Relaxed surfaces of Sc5As2Ge (Pnma)

Miller indices refer to the conventional cell with roughly a = 10.8 Å, b = 8.2 Å, c = 7.3 Å. A slab's termination, or an adsorbate's site, needn't be the most stable one. Unless it was free, the lattice is the bulk crystal's, which may come from another functional.

A (121) slab (32 As, 16 Ge and 80 Sc atoms, net moment 30.7 μB), relaxed in r2SCAN+rVV10:
128
Lattice="12.9611 0 0 4.8878 14.5285 0 0 0 28.6102" pbc="T T F"
Sc 15.512 12.851 7.516
Sc 9.924 1.385 7.672
Sc 8.801 13.142 7.76
Sc 12.156 13.59 8.243
Sc 16.129 9.845 8.342
Sc 10.744 10.793 8.329
Sc 3.31 6.255 8.39
As 7.822 10.752 8.471
As 11.77 3.216 8.587
Ge 2.245 0.553 8.688
Sc 1.75 3.217 8.76
Ge 5.153 8.061 8.818
As 13.573 11.243 8.752
As 4.5 3.998 9.004
Sc 12.558 0.635 9.238
Sc 8.105 7.982 9.157
Ge 7.819 1.402 9.313
Ge 10.752 8.406 9.389
Sc 4.746 1.238 9.456
Sc 11.063 5.74 9.52
Sc 13.412 8.532 9.564
As 8.313 5.311 9.72
As 4.184 12.345 9.677
As 14.156 5.824 9.987
As 10.223 13.008 10.147
Sc 14.727 14.03 10.168
Sc 7.004 12.859 10.276
Sc 5.727 10.042 10.482
Sc 9.774 2.886 10.63
Sc 6.64 3.4 10.679
Sc 5.823 6.261 10.688
Sc 9.059 10.518 10.85
Sc 3.127 7.98 10.959
Sc 15.243 10.879 11.041
Sc 12.859 3.579 11.127
Sc 12.115 11.299 11.303
Sc 1.944 1.352 11.418
Sc 3.152 4.201 11.389
Sc 7.118 0.237 11.653
As 11.635 1.161 11.826
As 7.626 8.386 11.901
Sc 10.85 8.112 12.078
As 4.692 1.836 12.18
Ge 11.1 5.375 12.194
As 13.623 8.981 12.308
Ge 13.918 12.907 12.424
Sc 17.161 12.947 12.435
Sc 8.457 5.69 12.465
Sc 13.636 6.191 12.811
Ge 3.961 6.265 12.817
Sc 9.372 13.487 12.783
As 4.24 10.166 12.938
Ge 6.737 13.718 12.938
As 8.228 2.823 13.026
Sc 7.029 10.998 13.102
As 10.231 10.764 13.339
As 1.308 3.412 13.488
Sc 5.836 4.405 13.541
Sc 11.032 3.257 13.829
Sc 9.712 0.48 13.853
Sc 5.771 7.895 13.934
Sc 13.042 0.977 14.198
Sc 15.589 8.27 14.206
Sc 14.791 11.212 14.258
Sc 6.296 1.299 14.404
Sc 8.844 8.592 14.412
Sc 11.983 12.886 14.352
Sc 3.154 1.674 14.676
Sc 10.853 6.312 14.781
Sc 12.174 9.089 14.757
Sc 3.088 5.164 15.069
As 7.616 6.157 15.122
As 16.542 13.334 15.271
Sc 6.783 13.1 15.508
As 13.658 6.747 15.585
Ge 7.075 10.379 15.672
As 9.572 13.932 15.672
Ge 4.964 3.304 15.793
Sc 8.25 3.378 15.799
Sc 4.44 10.611 15.827
Sc 13.428 3.879 16.145
Sc 9.612 11.151 16.175
Ge 12.855 11.191 16.186
As 8.262 0.588 16.302
Ge 10.786 4.195 16.416
As 4.232 7.733 16.43
Sc 11.035 1.458 16.532
As 1.299 1.183 16.709
As 10.25 8.408 16.784
Sc 14.767 9.332 16.957
Sc 5.773 5.368 17.222
Sc 6.98 8.217 17.192
Sc 14.659 12.799 17.307
Sc 9.026 5.99 17.483
Sc 11.53 13.218 17.569
Sc 5.797 1.59 17.651
Sc 4.754 13.58 17.76
Sc 3.101 3.308 17.922
Sc 2.285 6.169 17.931
Sc 12.111 6.683 17.98
Sc 8.085 14.056 18.128
Sc 6.808 11.239 18.334
Sc 12.046 10.068 18.443
As 16.55 11.09 18.464
As 7.729 3.746 18.623
As 13.573 4.259 18.89
As 9.629 11.753 18.933
Sc 8.474 1.037 19.047
Sc 10.823 3.829 19.09
Ge 11.134 1.163 19.221
Sc 4.179 8.331 19.154
Ge 14.067 8.167 19.297
Sc 9.328 8.934 19.373
Sc 0.819 1.588 19.454
As 4.424 5.571 19.606
Ge 3.772 1.509 19.792
Sc 7.175 6.353 19.851
Ge 6.679 9.016 19.922
As 13.2 12.855 19.858
As 10.115 6.353 20.023
As 5.99 13.345 20.139
Sc 5.614 3.315 20.22
Sc 16.029 13.304 20.281
Sc 10.644 14.253 20.268
Sc 14.617 10.508 20.367
Sc 5.011 10.956 20.85
Sc 11.961 8.184 20.938
Sc 11.261 11.247 21.094

A (301) slab (32 As, 16 Ge and 80 Sc atoms, net moment 36.9 μB), relaxed in r2SCAN+rVV10:
128
Lattice="8.184 0 0 0 24.2187 0 0 0 27.7545" pbc="T T F"
Sc 6.138 7.211 7.62
Sc 2.046 19.451 7.617
Sc 2.046 0.73 7.817
Sc 2.046 13.891 7.906
Sc 4.541 17.535 7.959
Sc 7.735 17.535 7.959
Ge 2.046 16.618 8.277
Sc 6.138 10.376 8.373
Ge 6.138 4.697 8.657
Ge 2.046 3.412 8.833
Sc 2.046 10.272 8.848
As 0.101 12.266 8.759
As 3.991 12.266 8.759
As 4.125 8.418 8.963
As 8.151 8.418 8.963
Sc 4.524 2.482 9.231
Sc 7.752 2.482 9.231
Sc 0.38 5.64 9.266
Sc 3.712 5.64 9.266
As 0.051 23.837 9.263
As 4.041 23.837 9.263
Ge 6.138 15.806 9.381
As 4.098 19.854 9.389
As 8.178 19.854 9.389
Sc 6.138 21.743 9.611
Sc 2.046 21.878 9.737
Sc 6.138 13.202 10.25
Sc 0.462 15.381 10.285
Sc 3.63 15.381 10.285
Sc 2.046 18.305 10.592
Sc 2.046 1.064 10.653
Sc 6.138 7.567 10.7
Sc 6.138 18.194 10.665
Sc 6.138 0.547 10.775
Sc 2.046 12.765 10.789
Sc 2.046 7.698 10.862
Sc 4.555 10.601 10.99
Sc 7.721 10.601 10.99
Sc 6.138 4.105 11.455
Sc 2.046 4.015 11.715
Ge 2.046 10.173 11.782
As 0.055 6.021 12.032
As 4.037 6.021 12.032
As 4.173 2.074 12.158
As 8.103 2.074 12.158
Sc 4.492 20.234 12.2
Sc 7.784 20.234 12.2
Ge 6.138 22.42 12.228
As 4.186 13.396 12.44
As 8.09 13.396 12.44
As 0.082 17.355 12.444
As 4.01 17.355 12.444
Ge 2.046 21.241 12.35
Sc 0.402 23.417 12.409
Sc 3.69 23.417 12.409
Sc 6.138 15.379 12.733
Ge 6.138 9.262 12.784
Sc 2.046 15.369 12.966
Sc 0.44 8.86 13.608
Sc 3.652 8.86 13.608
Sc 6.138 11.728 13.734
Sc 6.138 6.686 13.769
Sc 2.046 11.912 13.829
Sc 2.046 18.843 13.788
Sc 6.138 1.05 13.925
Sc 2.046 1.234 14.021
Sc 2.046 6.276 13.985
Sc 6.138 18.337 13.966
Sc 4.532 4.102 14.147
Sc 7.744 4.102 14.147
Sc 6.138 21.811 14.789
Ge 2.046 3.7 14.97
Sc 2.046 21.801 15.022
Sc 4.494 13.764 15.346
Sc 7.782 13.764 15.346
As 4.174 19.825 15.311
As 8.102 19.825 15.311
As 0.094 23.784 15.315
As 3.998 23.784 15.315
Ge 6.138 15.939 15.405
Ge 2.046 14.76 15.527
As 0.081 10.888 15.597
As 4.011 10.888 15.597
Sc 0.4 16.946 15.554
Sc 3.692 16.946 15.554
As 4.147 6.941 15.722
As 8.129 6.941 15.722
Ge 6.138 2.789 15.973
Sc 6.138 8.947 16.039
Sc 2.046 8.856 16.3
Sc 0.463 2.361 16.765
Sc 3.629 2.361 16.765
Sc 6.138 5.264 16.892
Sc 6.138 0.197 16.965
Sc 2.046 12.414 16.98
Sc 2.046 5.394 17.054
Sc 6.138 11.898 17.102
Sc 2.046 18.986 17.089
Sc 6.138 18.875 17.163
Sc 4.554 21.799 17.47
Sc 7.722 21.799 17.47
Sc 2.046 23.978 17.505
Sc 6.138 15.303 18.018
Sc 2.046 15.438 18.143
As 0.006 17.327 18.365
As 4.086 17.327 18.365
Ge 2.046 21.375 18.374
Sc 4.472 7.321 18.489
Sc 7.804 7.321 18.489
Sc 0.432 10.479 18.524
Sc 3.66 10.479 18.524
As 4.143 13.343 18.492
As 8.133 13.343 18.492
As 0.033 4.543 18.792
As 4.059 4.543 18.792
Sc 6.138 2.69 18.906
Ge 6.138 9.549 18.921
As 4.193 0.696 18.995
As 8.083 0.696 18.995
Ge 2.046 8.265 19.097
Sc 2.046 2.585 19.382
Ge 6.138 20.563 19.477
Sc 0.449 19.645 19.796
Sc 3.643 19.645 19.796
Sc 6.138 23.289 19.849
Sc 6.138 12.232 19.937
Sc 2.046 5.751 20.135
Sc 6.138 17.73 20.138

A (101) slab (16 As, 8 Ge and 40 Sc atoms, net moment 14.4 μB), relaxed in r2SCAN+rVV10 with the first 24 atoms held:
64
Lattice="8.184 0 0 0 12.9611 0 0 0 26.873" pbc="T T F"
Ge 6.138 4.985 11.463
Sc 6.138 8.253 11.537
Sc 2.046 8.476 11.536
Sc 6.138 0.448 12.159
Sc 2.046 0.672 12.158
Ge 2.046 3.94 12.232
Ge 6.138 10.784 12.477
Sc 4.52 3.051 12.553
Sc 7.756 3.051 12.553
Sc 0.428 10.821 13.421
Sc 3.664 10.821 13.421
As 0.078 7.63 13.452
As 4.014 7.63 13.452
Sc 6.138 5.681 14.015
As 0.078 0.662 14.177
As 4.014 0.662 14.177
Sc 2.046 5.764 14.222
Sc 6.138 9.012 14.626
Sc 2.046 2.617 14.683
Sc 6.138 2.27 15.014
Sc 2.046 8.837 15.072
As 4.17 4.225 15.52
As 8.106 4.225 15.52
Sc 6.138 12.085 15.475
As 0.019 11.459 7.615
As 4.073 11.459 7.615
Sc 6.138 9.704 8.13
Sc 2.046 9.835 8.389
Sc 6.138 0.026 8.513
As 0.059 4.697 8.49
As 4.033 4.697 8.49
Sc 2.046 6.521 8.53
Sc 6.138 6.341 8.792
Sc 2.046 12.876 8.838
Sc 6.138 3.218 9.503
Sc 2.046 3.227 9.605
As 4.144 8.251 9.579
As 8.132 8.251 9.579
As 4.185 1.223 10.255
As 8.09 1.223 10.255
Sc 4.517 11.123 10.319
Sc 7.758 11.123 10.319
Sc 0.407 5.869 11.101
Sc 3.685 5.869 11.101
Ge 2.046 11.115 11.203
Sc 2.046 12.2 15.709
As 4.161 10.251 16.204
As 8.115 10.251 16.204
Sc 4.538 6.962 16.354
Sc 7.738 6.962 16.354
Sc 0.464 1.767 17.111
Sc 3.628 1.767 17.111
Sc 2.046 4.522 17.32
Ge 2.046 7.182 17.355
Sc 6.138 4.125 17.514
Ge 6.138 1.028 17.666
Sc 6.138 9.261 17.944
Sc 2.046 9.817 18.095
Ge 2.046 12.817 18.401
Sc 4.51 11.875 18.468
Sc 7.766 11.875 18.468
Ge 6.138 6.627 18.639
Sc 0.382 7.43 19.486
Sc 3.71 7.43 19.486

A (010) slab (16 As, 8 Ge and 40 Sc atoms, net moment 17.4 μB), relaxed in r2SCAN+rVV10:
64
Lattice="7.2332 0 0 0 10.755 0 0 0 31.1116" pbc="T T F"
As 2.893 3.505 7.607
As 0.724 8.883 7.607
Sc 2.331 0.757 7.75
Sc 1.285 6.134 7.75
Ge 6.501 5.107 9.203
Ge 4.349 10.484 9.203
Sc 3.807 5.362 9.33
Sc 7.042 10.739 9.33
Sc 4.813 2.442 9.445
Sc 6.037 7.819 9.445
Sc 1.091 3.145 9.576
Sc 2.525 8.523 9.576
Sc 2.296 0.731 11
Sc 1.321 6.108 11
As 3.181 3.504 11.434
As 0.436 8.882 11.434
As 6.774 1.806 11.532
As 4.076 7.183 11.532
Sc 5.871 4.614 11.822
Sc 4.979 9.991 11.822
Ge 3 0.215 13.508
Sc 4.741 2.213 13.505
Sc 1.233 2.953 13.487
Sc 3.387 5.329 13.513
Ge 0.617 5.592 13.508
Sc 6.109 7.59 13.505
Sc 2.384 8.331 13.487
Sc 0.23 10.706 13.513
Sc 5.867 4.589 15.131
Sc 4.983 9.967 15.131
As 6.798 1.858 15.482
As 4.051 7.235 15.482
As 3.182 3.52 15.63
As 0.435 8.897 15.63
Sc 2.251 0.788 15.981
Sc 1.366 6.166 15.981
Sc 7.003 0.049 17.599
Sc 4.849 2.424 17.624
Sc 1.124 3.165 17.607
Ge 6.616 5.163 17.604
Sc 3.847 5.426 17.599
Sc 6.001 7.802 17.624
Sc 2.493 8.542 17.607
Ge 4.234 10.54 17.604
Sc 2.254 0.764 19.29
Sc 1.362 6.141 19.29
As 3.157 3.572 19.579
As 0.459 8.95 19.579
As 6.797 1.873 19.678
As 4.052 7.251 19.678
Sc 5.913 4.647 20.112
Sc 4.937 10.024 20.112
Sc 4.708 2.232 21.535
Sc 6.142 7.61 21.535
Sc 1.196 2.936 21.667
Sc 2.421 8.313 21.667
Sc 0.191 0.016 21.782
Sc 3.426 5.394 21.782
Ge 2.884 0.271 21.908
Ge 0.732 5.648 21.908
Sc 5.948 4.621 23.361
Sc 4.902 9.998 23.361
As 6.509 1.872 23.505
As 4.341 7.25 23.505

A (301) slab (32 As, 16 Ge and 80 Sc atoms, net moment 31.3 μB), relaxed in r2SCAN+rVV10 with the first 51 atoms held:
128
Lattice="8.184 0 0 0 24.2187 0 0 0 27.6929" pbc="T T F"
Sc 6.138 21.815 11.6
Sc 2.046 21.785 11.821
Ge 2.046 3.69 11.858
As 0.078 23.787 12.077
As 4.014 23.787 12.077
Sc 4.52 13.774 12.239
Sc 7.756 13.774 12.239
As 4.17 19.804 12.186
As 8.106 19.804 12.186
Ge 6.138 15.994 12.251
Ge 2.046 14.705 12.4
Sc 0.428 16.925 12.412
Sc 3.664 16.925 12.412
As 0.078 10.895 12.465
As 4.014 10.895 12.465
As 4.17 6.912 12.574
As 8.106 6.912 12.574
Ge 6.138 2.791 12.793
Sc 6.138 8.915 12.83
Sc 2.046 8.885 13.052
Sc 0.428 2.355 13.632
Sc 3.664 2.355 13.632
Sc 6.138 0.187 13.782
Sc 6.138 5.228 13.819
Sc 2.046 5.423 13.929
Sc 2.046 12.342 13.874
Sc 6.138 18.796 13.935
Sc 6.138 11.877 13.989
Sc 2.046 18.99 14.045
Sc 2.046 24.032 14.082
Sc 4.52 21.864 14.232
Sc 7.756 21.864 14.232
Sc 6.138 15.334 14.812
Sc 2.046 15.304 15.033
Ge 2.046 21.428 15.07
As 0.078 17.306 15.29
As 4.014 17.306 15.29
As 4.17 13.324 15.398
As 8.106 13.324 15.398
Sc 4.52 7.293 15.451
Sc 7.756 7.293 15.451
Ge 6.138 9.513 15.463
Ge 2.046 8.225 15.613
Sc 0.428 10.444 15.624
Sc 3.664 10.444 15.624
As 0.078 4.414 15.678
As 4.014 4.414 15.678
As 4.17 0.432 15.786
As 8.106 0.432 15.786
Sc 6.138 2.434 16.043
Ge 6.138 20.529 16.005
Sc 6.138 0.689 7.647
Sc 2.046 1.184 7.561
Sc 6.138 7.648 7.698
Sc 2.046 12.917 7.667
Sc 2.046 7.55 7.89
Sc 2.046 18.447 7.857
Sc 4.558 10.915 7.964
Sc 7.718 10.915 7.964
Ge 2.046 10.192 8.43
Sc 6.138 4.031 8.45
As 4.093 6.013 8.795
As 8.183 6.013 8.795
Ge 6.138 22.446 8.83
Sc 2.046 4.02 8.885
Ge 2.046 21.092 8.906
As 4.143 2.065 9.01
As 8.133 2.065 9.01
As 0.054 17.347 9.294
As 4.038 17.347 9.294
Sc 4.527 20.219 9.296
Sc 7.749 20.219 9.296
Sc 0.428 23.365 9.265
Sc 3.664 23.365 9.265
As 4.113 13.338 9.401
As 8.163 13.338 9.401
Sc 6.138 15.257 9.644
Ge 6.138 9.338 9.663
Sc 2.046 15.367 9.777
Sc 0.47 8.841 10.347
Sc 3.622 8.841 10.347
Sc 6.138 6.684 10.597
Sc 6.138 1.076 10.706
Sc 6.138 11.754 10.694
Sc 2.046 11.854 10.661
Sc 2.046 18.802 10.688
Sc 2.046 6.305 10.849
Sc 6.138 18.29 10.802
Sc 2.046 1.235 10.878
Sc 4.535 4.149 11.054
Sc 7.741 4.149 11.054
Sc 2.046 2.389 16.322
Sc 0.451 20.08 16.803
Sc 3.641 20.08 16.803
Sc 2.046 5.892 17.041
Sc 6.138 17.923 16.972
Sc 6.138 22.981 16.961
Sc 6.138 12.363 17.208
Sc 2.046 12.497 17.161
Sc 2.046 23.089 17.224
Sc 6.138 5.453 17.347
Sc 4.55 15.327 17.499
Sc 7.726 15.327 17.499
Sc 2.046 17.485 17.504
Sc 6.138 8.783 18.073
Sc 2.046 8.879 18.229
As 4.127 6.896 18.446
As 8.149 6.896 18.446
Ge 2.046 14.901 18.407
As 0.006 10.83 18.452
As 4.086 10.83 18.452
Sc 4.383 0.751 18.605
Sc 7.892 0.751 18.605
Sc 0.354 4.018 18.67
Sc 3.738 4.018 18.67
Ge 6.138 2.849 18.794
As 0.006 22.184 18.787
As 4.086 22.184 18.787
Ge 2.046 1.904 19.002
As 4.188 18.399 19.009
As 8.088 18.399 19.009
Sc 6.138 20.406 18.96
Sc 2.046 20.369 19.35
Ge 6.138 14.09 19.495
Sc 0.454 13.182 19.841
Sc 3.638 13.182 19.841
Sc 6.138 16.801 19.88
Sc 6.138 11.318 20.183

A (201) slab (24 As, 12 Ge and 60 Sc atoms, net moment 21.8 μB), relaxed in r2SCAN+rVV10 with the first 36 atoms held:
96
Lattice="8.184 0 0 0 18.0263 0 0 0 27.8611" pbc="T T F"
Sc 4.52 1.031 11.78
Sc 7.756 1.031 11.78
Ge 2.046 1.976 11.773
Sc 2.046 11.453 11.766
Sc 4.52 9.346 12.299
Sc 7.756 9.346 12.299
As 0.078 16.264 12.516
As 4.014 16.264 12.516
Sc 6.138 6.274 12.554
Sc 2.046 6.485 12.627
Ge 2.046 9.066 13.202
Sc 6.138 14.381 13.228
As 4.17 12.365 13.332
As 8.106 12.365 13.332
Sc 2.046 14.391 13.451
Sc 2.046 17.939 13.644
Sc 6.138 17.502 13.84
Sc 6.138 3.024 14.034
As 0.078 5.05 14.152
As 4.014 5.05 14.152
Sc 2.046 3.034 14.257
Ge 6.138 8.348 14.282
Sc 6.138 10.929 14.857
Sc 2.046 11.14 14.931
As 4.17 1.15 14.969
As 8.106 1.15 14.969
Sc 0.428 8.069 15.185
Sc 3.664 8.069 15.185
Sc 6.138 5.962 15.719
Ge 6.138 15.439 15.712
Sc 0.428 16.384 15.704
Sc 3.664 16.384 15.704
Sc 2.046 5.648 16.081
Sc 4.52 13.252 16.096
Sc 7.756 13.252 16.096
Ge 2.046 14.197 16.088
Sc 2.046 17.285 7.445
Sc 4.545 15.458 8.111
Sc 7.731 15.458 8.111
Sc 6.138 12.161 8.438
As 0.045 3.91 8.495
As 4.047 3.91 8.495
Sc 2.046 12.108 8.619
Ge 2.046 14.795 8.678
As 4.105 0.053 9.039
As 8.171 0.053 9.039
Sc 6.138 2.108 8.969
Sc 2.046 2.169 9.096
Sc 2.046 5.633 9.137
Sc 6.138 5.379 9.305
Sc 6.138 8.744 9.797
As 0.006 10.769 9.782
As 4.086 10.769 9.782
Ge 6.138 14.218 10.024
Sc 2.046 8.811 10.161
Sc 6.138 16.786 10.605
Sc 2.046 16.865 10.571
As 4.136 6.948 10.692
As 8.14 6.948 10.692
Sc 0.467 13.844 10.81
Sc 3.625 13.844 10.81
Sc 0.412 4.172 11.342
Sc 3.68 4.172 11.342
Ge 6.138 3.241 11.423
Sc 6.138 11.774 11.417
Sc 4.526 3.514 16.675
Sc 7.75 3.514 16.675
As 0.047 10.439 16.835
As 4.045 10.439 16.835
Sc 6.138 0.465 16.896
Sc 2.046 0.666 16.876
Ge 2.046 3.244 17.639
Sc 6.138 8.58 17.583
As 4.138 6.582 17.652
As 8.138 6.582 17.652
Sc 2.046 8.612 17.812
Sc 2.046 12.137 17.895
Sc 6.138 11.797 18.297
Sc 6.138 15.186 18.413
As 0.024 17.283 18.431
As 4.068 17.283 18.431
Sc 2.046 15.303 18.55
Ge 6.138 2.503 18.749
Sc 6.138 5.179 18.985
As 4.12 13.398 19.108
As 8.156 13.398 19.108
Sc 2.046 5.436 19.233
Sc 0.446 1.869 19.409
Sc 3.646 1.869 19.409
Sc 0.394 10.626 19.868
Sc 3.698 10.626 19.868
Sc 6.138 0.015 20.029
Ge 6.138 9.626 20.18
Sc 4.489 7.482 20.288
Sc 7.787 7.482 20.288
Ge 2.046 8.484 20.545

A (100) slab (8 As, 4 Ge and 20 Sc atoms, net moment 7.1 μB), relaxed in r2SCAN+rVV10 with the first 16 atoms held:
32
Lattice="7.2332 0 0 0 8.184 0 0 0 24.5791" pbc="T T F"
Sc 1.373 4.52 10.197
Sc 1.373 7.756 10.197
Ge 0.611 2.046 10.755
Sc 3.851 6.138 10.923
Sc 3.383 2.046 11.026
Ge 6.623 6.138 11.194
Sc 5.86 0.428 11.752
Sc 5.86 3.664 11.752
As 3.18 4.17 12.828
As 3.18 8.106 12.828
Sc 1.118 6.138 13.195
Sc 1.243 2.046 13.38
Sc 4.86 6.138 13.946
Sc 4.735 2.046 14.131
As 6.796 0.078 14.499
As 6.796 4.014 14.499
As 0.467 4.108 7.59
As 0.467 8.168 7.59
Sc 2.322 6.138 7.869
Sc 2.115 2.046 8.126
Sc 6.163 6.138 8.509
Sc 6.084 2.046 8.681
As 4.01 0.063 9.082
As 4.01 4.029 9.082
Sc 2.318 4.52 15.496
Sc 2.318 7.756 15.496
Ge 2.981 2.046 16.269
Sc 7 6.138 16.314
Sc 0.308 2.046 16.353
Ge 4.183 6.138 16.712
Sc 5.102 0.41 16.846
Sc 5.102 3.682 16.846

A (110) slab (16 As, 8 Ge and 40 Sc atoms, net moment 21.8 μB), relaxed in r2SCAN+rVV10:
64
Lattice="7.2332 0 0 0 13.5147 0 0 0 27.6651" pbc="T T F"
Sc 5.033 5.131 7.649
Sc 5.015 9.45 7.773
Sc 6.197 2.42 7.931
Sc 5.972 12.395 8.149
As 3.394 11.418 8.495
As 0.32 4.684 8.556
Ge 0.68 0.616 8.742
Sc 3.381 0.581 8.849
Ge 4.153 7.232 8.922
Sc 7.033 7.319 8.949
As 4.024 3.28 9.416
Sc 2.28 9.14 9.604
As 6.878 10.096 9.57
Sc 2.447 5.629 10.244
Sc 1.348 2.682 10.34
Sc 1.348 12.183 10.461
Sc 5.918 0.894 10.707
Sc 5.96 4.958 10.814
Sc 4.791 11.539 10.918
Sc 4.953 8.175 11.333
As 3.228 0.379 11.719
As 0.362 7.015 11.696
Ge 2.971 9.952 12.052
Sc 3.835 3.066 12.181
Sc 0.239 9.737 12.244
Ge 6.627 2.853 12.338
As 3.999 5.813 12.744
As 6.844 12.476 12.653
Sc 1.358 4.656 13.016
Sc 1.156 1.284 13.529
Sc 2.337 7.878 13.696
Sc 2.284 11.931 13.688
Sc 4.896 0.681 13.969
Sc 4.949 10.143 13.977
Sc 6.077 7.274 14.136
Sc 5.875 3.903 14.649
As 3.234 2.746 14.922
As 0.39 9.597 15.012
Ge 0.606 5.706 15.327
Sc 6.994 12.337 15.421
Sc 3.399 5.493 15.484
Ge 4.263 12.122 15.613
As 4.006 8.18 15.946
As 6.871 1.543 15.97
Sc 2.281 0.384 16.332
Sc 2.443 10.535 16.747
Sc 1.273 3.601 16.851
Sc 1.315 7.665 16.958
Sc 5.886 9.891 17.204
Sc 5.885 5.877 17.326
Sc 4.786 2.93 17.421
As 0.355 11.978 18.095
Sc 4.954 12.933 18.061
As 3.209 5.279 18.249
Sc 0.201 1.24 18.717
Ge 3.081 1.327 18.743
Sc 3.853 7.978 18.816
Ge 6.553 7.943 18.923
As 6.913 3.875 19.11
As 3.84 10.655 19.17
Sc 1.261 9.679 19.516
Sc 1.036 6.139 19.734
Sc 2.219 12.624 19.892
Sc 2.2 3.427 20.016
